Relaxed structures from a DFT study of one Hf atom on free-standing pristine graphene

They can include metastable forms and reference structures, such as a clean host or a free molecule. Learned potentials proposed many of the starting structures, and made any amorphous part.

A slab (C72Hf, net moment 2 μB), relaxed in r2SCAN+rVV10:
73
Lattice="14.7285 0 0 -7.3642 12.7552 0 0 0 14" pbc="T T F"
C 1.236 0.715 6.008
C 3.687 0.713 6.026
C 6.139 0.708 6.033
C 8.588 0.708 6.034
C 11.038 0.713 6.027
C 13.49 0.715 6.009
C -0.001 1.429 6.009
C 2.468 1.426 6.025
C 4.911 1.419 6.031
C 7.363 1.417 6.034
C 9.815 1.42 6.032
C 12.257 1.426 6.026
C 2.46 2.838 6.026
C 4.91 2.836 6.033
C 7.363 2.836 6.035
C 9.816 2.836 6.034
C 12.266 2.839 6.027
C -0.001 2.852 6.026
C 3.684 3.545 6.031
C 6.137 3.544 6.035
C 8.588 3.545 6.035
C 11.042 3.545 6.032
C -1.229 3.551 6.027
C 1.226 3.551 6.026
C -1.228 4.964 6.032
C 1.226 4.964 6.031
C 3.682 4.963 6.033
C 6.137 4.96 6.035
C 8.589 4.96 6.035
C 11.044 4.964 6.034
C -2.458 5.671 6.034
C -0.001 5.672 6.033
C 2.456 5.671 6.033
C 4.908 5.669 6.034
C 7.363 5.667 6.035
C 9.818 5.67 6.035
C -2.456 7.086 6.035
C -0.001 7.088 6.035
C 2.454 7.086 6.034
C 4.906 7.084 6.033
C 7.363 7.084 6.034
C 9.82 7.085 6.034
C -3.683 7.792 6.034
C -1.227 7.796 6.035
C 1.225 7.796 6.034
C 3.68 7.792 6.033
C 6.136 7.792 6.032
C 8.59 7.792 6.032
C -3.68 9.211 6.032
C -1.226 9.211 6.035
C 1.224 9.211 6.035
C 3.678 9.211 6.032
C 6.135 9.205 6.027
C 8.59 9.205 6.027
C -4.904 9.917 6.028
C -2.454 9.92 6.034
C -0.001 9.92 6.035
C 2.451 9.92 6.033
C 4.902 9.917 6.027
C 7.363 9.904 6.026
C -4.896 11.33 6.026
C -2.453 11.336 6.032
C -0.001 11.338 6.034
C 2.451 11.336 6.032
C 4.893 11.329 6.026
C 7.363 11.326 6.01
C -6.128 12.041 6.009
C -3.677 12.043 6.027
C -1.226 12.048 6.033
C 1.223 12.048 6.033
C 3.674 12.043 6.027
C 6.125 12.041 6.009
Hf -0.001 0.001 7.992

A slab (C72Hf), relaxed in r2SCAN+rVV10:
73
Lattice="14.7285 0 0 -7.3642 12.7552 0 0 0 14" pbc="T T F"
C 1.21 0.735 6.008
C 3.671 0.722 6.01
C 6.121 0.72 6.019
C 8.574 0.72 6.023
C 11.027 0.72 6.021
C 13.477 0.721 6.014
C -0.017 1.434 6.012
C 2.437 1.434 6.01
C 4.895 1.428 6.016
C 7.348 1.428 6.022
C 9.799 1.428 6.023
C 12.253 1.428 6.019
C -0.017 2.847 6.018
C 2.437 2.848 6.016
C 4.893 2.847 6.018
C 7.348 2.844 6.021
C 9.8 2.844 6.023
C 12.255 2.847 6.021
C -1.247 3.555 6.02
C 1.21 3.555 6.018
C 3.666 3.555 6.018
C 6.119 3.553 6.02
C 8.574 3.551 6.022
C 11.029 3.554 6.022
C -1.245 4.97 6.022
C 1.21 4.972 6.021
C 3.665 4.97 6.02
C 6.117 4.968 6.018
C 8.574 4.968 6.019
C 11.031 4.969 6.021
C -2.472 5.677 6.021
C -0.016 5.68 6.023
C 2.436 5.68 6.021
C 4.891 5.677 6.018
C 7.347 5.676 6.016
C 9.8 5.676 6.018
C -2.47 7.095 6.019
C -0.016 7.095 6.023
C 2.435 7.095 6.022
C 4.889 7.095 6.016
C 7.347 7.089 6.01
C 9.801 7.089 6.012
C -3.694 7.802 6.014
C -1.243 7.804 6.021
C 1.21 7.804 6.023
C 3.663 7.804 6.019
C 6.113 7.802 6.01
C 8.574 7.789 6.008
C -3.686 9.214 6.015
C -1.243 9.22 6.02
C 1.21 9.223 6.022
C 3.662 9.22 6.018
C 6.105 9.214 6.009
C 8.573 9.211 5.989
C -4.919 9.926 5.997
C -2.467 9.927 6.015
C -0.015 9.932 6.021
C 2.434 9.932 6.021
C 4.886 9.927 6.013
C 7.338 9.925 5.99
C -0.015 11.347 6.021
C 2.435 11.347 6.021
C -4.918 11.354 5.99
C -2.467 11.352 6.013
C 4.886 11.352 6.014
C 7.338 11.353 5.997
C -6.154 12.068 5.99
C -3.686 12.065 6.009
C -1.243 12.059 6.018
C 1.21 12.056 6.022
C 3.662 12.059 6.019
C 6.105 12.065 6.014
Hf 8.574 10.64 8.011

A slab (C72Hf), relaxed in r2SCAN+rVV10:
73
Lattice="14.7285 0 0 -7.3642 12.7552 0 0 0 14" pbc="T T F"
C 1.217 0.683 5.989
C 3.687 0.686 6.016
C 6.129 0.692 6.021
C 8.582 0.695 6.025
C 11.035 0.692 6.021
C 13.477 0.686 6.011
C -0.018 1.397 5.989
C 2.454 1.398 5.999
C 4.905 1.399 6.015
C 7.357 1.403 6.023
C 9.807 1.403 6.024
C 12.259 1.399 6.015
C -0.018 2.825 5.999
C 2.454 2.826 5.991
C 4.905 2.824 6.013
C 7.357 2.819 6.022
C 9.807 2.819 6.023
C 12.259 2.824 6.015
C -1.251 3.537 6.015
C 1.219 3.54 5.991
C 3.686 3.537 6.009
C 6.129 3.531 6.019
C 8.582 3.528 6.024
C 11.035 3.531 6.021
C -1.243 4.949 6.015
C 3.679 4.949 6.011
C 6.129 4.947 6.02
C 8.582 4.947 6.025
C 11.035 4.947 6.023
C 1.218 4.962 6.009
C -2.467 5.655 6.021
C -0.009 5.661 6.013
C 2.445 5.662 6.011
C 4.903 5.656 6.017
C 7.356 5.656 6.024
C 9.807 5.656 6.026
C -2.465 7.074 6.023
C -0.009 7.074 6.019
C 2.445 7.075 6.017
C 4.901 7.074 6.021
C 7.356 7.071 6.025
C 9.808 7.071 6.026
C -3.691 7.781 6.025
C -1.239 7.782 6.022
C 1.218 7.783 6.02
C 3.674 7.782 6.021
C 6.127 7.781 6.024
C 8.582 7.778 6.026
C -3.69 9.196 6.024
C -1.238 9.197 6.024
C 1.218 9.2 6.024
C 3.673 9.198 6.024
C 6.125 9.196 6.024
C 8.582 9.196 6.024
C -4.92 9.904 6.022
C -2.464 9.904 6.023
C -0.009 9.907 6.025
C 2.444 9.907 6.025
C 4.899 9.904 6.024
C 7.355 9.903 6.022
C -4.92 11.317 6.016
C -2.462 11.323 6.021
C -0.008 11.322 6.026
C 2.443 11.322 6.026
C 4.897 11.323 6.021
C 7.355 11.317 6.015
C -6.147 12.016 6.011
C -3.686 12.03 6.016
C -1.235 12.031 6.023
C 1.218 12.031 6.026
C 3.671 12.031 6.023
C 6.121 12.029 6.015
Hf 1.215 2.108 8.011

A slab (C72Hf, net moment 2 μB), relaxed in r2SCAN+rVV10:
73
Lattice="14.7285 0 0 -7.3642 12.7552 0 0 0 14" pbc="T T F"
C 1.233 0.713 6.026
C 3.683 0.71 6.032
C 6.136 0.71 6.033
C 8.588 0.71 6.033
C 11.039 0.713 6.027
C 13.5 0.726 6.026
C -0.001 1.425 6.026
C 2.457 1.419 6.03
C 4.91 1.418 6.033
C 7.361 1.419 6.034
C 9.814 1.419 6.032
C 12.272 1.425 6.027
C -0.002 2.838 6.031
C 2.454 2.837 6.032
C 4.909 2.834 6.033
C 7.362 2.834 6.034
C 9.817 2.838 6.033
C 12.273 2.838 6.031
C -1.229 3.546 6.033
C 1.228 3.545 6.032
C 3.681 3.543 6.033
C 6.136 3.541 6.033
C 8.591 3.544 6.033
C 11.043 3.546 6.033
C -1.228 4.963 6.034
C 1.227 4.96 6.033
C 3.679 4.958 6.032
C 6.136 4.958 6.032
C 8.592 4.958 6.033
C 11.045 4.96 6.034
C -2.455 5.67 6.034
C -0.002 5.67 6.034
C 2.453 5.666 6.032
C 4.909 5.666 6.031
C 7.363 5.666 6.031
C 9.818 5.666 6.033
C -2.454 7.085 6.034
C -0.003 7.085 6.034
C 2.45 7.085 6.031
C 4.908 7.079 6.027
C 7.363 7.079 6.027
C 9.821 7.085 6.032
C -3.681 7.794 6.033
C -1.229 7.794 6.034
C 1.224 7.794 6.033
C 3.674 7.791 6.027
C 6.136 7.778 6.026
C 8.597 7.791 6.027
C -3.68 9.21 6.032
C -1.228 9.213 6.034
C 1.224 9.21 6.032
C 3.666 9.204 6.026
C 6.136 9.2 6.01
C 8.605 9.204 6.026
C -4.904 9.917 6.027
C -2.453 9.922 6.033
C -0.004 9.922 6.033
C 2.447 9.917 6.027
C 4.898 9.915 6.01
C 7.373 9.915 6.009
C -4.904 11.342 6.026
C -2.453 11.337 6.033
C -0.004 11.337 6.033
C 2.447 11.342 6.028
C 4.898 11.344 6.01
C 7.373 11.344 6.009
C -3.681 12.049 6.031
C -1.229 12.047 6.033
C 1.223 12.049 6.032
C -6.123 12.055 6.026
C 3.666 12.055 6.027
C 6.136 12.059 6.009
Hf 6.136 10.63 7.991

A slab (C72Hf, net moment 2 μB), relaxed in r2SCAN+rVV10:
73
Lattice="14.7285 0 0 -7.3642 12.7552 0 0 0 14" pbc="T T F"
C 3.674 4.939 5.677
C 4.904 5.632 5.72
C 2.438 5.653 5.677
C 2.423 7.064 5.72
C 3.69 3.528 5.762
C 6.145 4.931 5.815
C 1.208 4.961 5.762
C 4.885 7.037 5.799
C 1.196 7.788 5.815
C 3.649 7.75 5.799
C 2.464 2.843 5.885
C 4.921 2.817 5.85
C 6.155 3.517 5.864
C 1.228 3.556 5.885
C 7.369 5.636 5.936
C -0.023 5.671 5.85
C -0.034 7.09 5.864
C 1.194 9.201 5.936
C 4.925 1.407 5.998
C 7.383 2.812 6.009
C 8.597 4.934 6.033
C -1.245 4.97 5.998
C 7.355 7.051 6.04
C 6.104 7.714 6.008
C -1.258 7.801 6.009
C 3.626 9.144 6.008
C -0.028 9.913 6.033
C 2.427 9.896 6.04
C 6.155 0.697 6.061
C 7.392 1.395 6.083
C 2.486 1.458 6.149
C 0.018 2.883 6.149
C 8.609 3.514 6.08
C 11.039 4.957 6.118
C -2.476 5.68 6.061
C 9.81 5.662 6.1
C -2.49 7.101 6.083
C -1.263 9.214 6.08
C -0.003 11.328 6.101
C -1.228 12.04 6.119
C 3.698 0.721 6.158
C 8.621 0.687 6.214
C 9.84 2.809 6.236
C 11.053 3.536 6.221
C -1.227 3.564 6.159
C 9.795 7.085 6.176
C -3.717 7.811 6.214
C 8.562 7.786 6.23
C -2.489 9.927 6.236
C -2.466 11.341 6.221
C 2.46 11.309 6.231
C 1.236 12.026 6.176
C 12.285 2.842 6.347
C 6.082 9.076 6.344
C 4.817 9.806 6.344
C -3.683 12.062 6.347
C 9.864 1.386 6.351
C -3.734 9.236 6.351
C 11.092 0.686 6.61
C 1.308 0.83 6.592
C 0.063 1.548 6.592
C 8.525 9.192 6.556
C -4.954 9.95 6.609
C 3.696 11.98 6.556
C 12.31 1.458 6.694
C 7.244 9.745 6.743
C 4.815 11.147 6.743
C -4.894 11.391 6.694
C 13.604 0.948 7.075
C -5.983 12.257 7.075
C 7.711 11.956 7.966
C 6.496 12.657 7.966
Hf 6.166 10.682 8.323
